Crystal record: MnLa2C2 (I4/mmm)

This crystal was modelled from MgLa2N2 (I4/mmm; itself a constructed crystal) by replacing N by C, then replacing Mg by Mn.

We optimised the atoms and lattice with plane-wave PBEsol in VASP, keeping the symmetry. For comparison we relaxed it with the machine-learned potential MACE-MPA-0.

Computing times, on virtual CPUs of a shared Intel Xeon server
Method | k-points | One run
PBEsol (VASP) | 9×9×9 | not given
MACE-MPA-0 | n/a | under 1 s on 1 CPU
PBEsol+DMFT (w2dynamics) | 12×12×12 | 6.2 min on 8 CPUs
One run is the wall time to compute the 5-atom cell from scratch, at fixed geometry with those k-points, plus any analysis of its bands, orbitals and charges, which differs between methods. DMFT's k-points and times are for primitive cells, which can have fewer atoms, and one run covers its bands and all the iterations of its loop.

The formation energy's elemental references include diamond-cubic C and antiferromagnetic fcc Mn. Optical values are for the mean permittivity over polarisations, from direct transitions, broadened by 0.1 eV or more, and lack excitons, local fields and phonons. They have a k-mesh of their own (16×16×16), which can leave them a few per cent off. Free electrons have Gaussian fillings of 0.2 eV here, and an assumed damping of 0.1 eV. In tests on known metals, the reflectance of orange or red light was typically 5 points off, but up to 30 in coloured ones such as copper and gold. In tests on known crystals, the index and extinction at 193 nm were typically 0.1 off, and at times 0.6. The density of states is a broadened average over interpolated bands, and can be 20% or more from the value at the Fermi level itself. Bulk MnLa2C2 was computed with parallel spins. At its relaxed geometry under PBEsol, one antiparallel start ends about 60 meV per magnetic atom higher, and no other order was tried.

Property | PBEsol | MACE-MPA-0
Formation energy (eV/atom) | 0.062 | −0.075
Spin moment per atom (μB) | 0.29 | n/a
Volume per atom (Å³) | 18.49 | 19.90
Reflectance at 589 nm (%) | 42.2 | n/a
Refractive index at 589 nm | 3.05 | n/a
Extinction coefficient at 193 nm | 1.54 | n/a
Bulk modulus (GPa) | n/a | 76
Density of states at E_F (states/eV per atom) | 0.72 | n/a

It has no band gap in PBEsol. Dynamical mean-field theory (PBEsol+DMFT in w2dynamics; U = 6 eV and J = 0.76 eV on Mn d; no 4f states) describes the paramagnet at 600 K. Such results depend on U and J. The paramagnet is a metal whose carriers scatter strongly off the large moments of Mn, so no mass enhancement is given. It has unscreened d moments of up to 2.5 μB.

At 0 K, MACE-MPA-0 finds no imaginary vibration in a supercell of 40 atoms. In PBEsol it is unstable against its elements.

The crystal is tetragonal (I4/mmm). Its primitive cell in extended XYZ format, in Å:
5
Lattice="0 -3.8545 0 -3.8545 0 0 1.9272 -1.9272 -6.2225" pbc="T T T"
C -1.927 -1.927 -4.416
C 0 -3.854 -1.807
Mn 0 0 0
La -1.927 -1.927 -1.747
La 0 -3.854 -4.475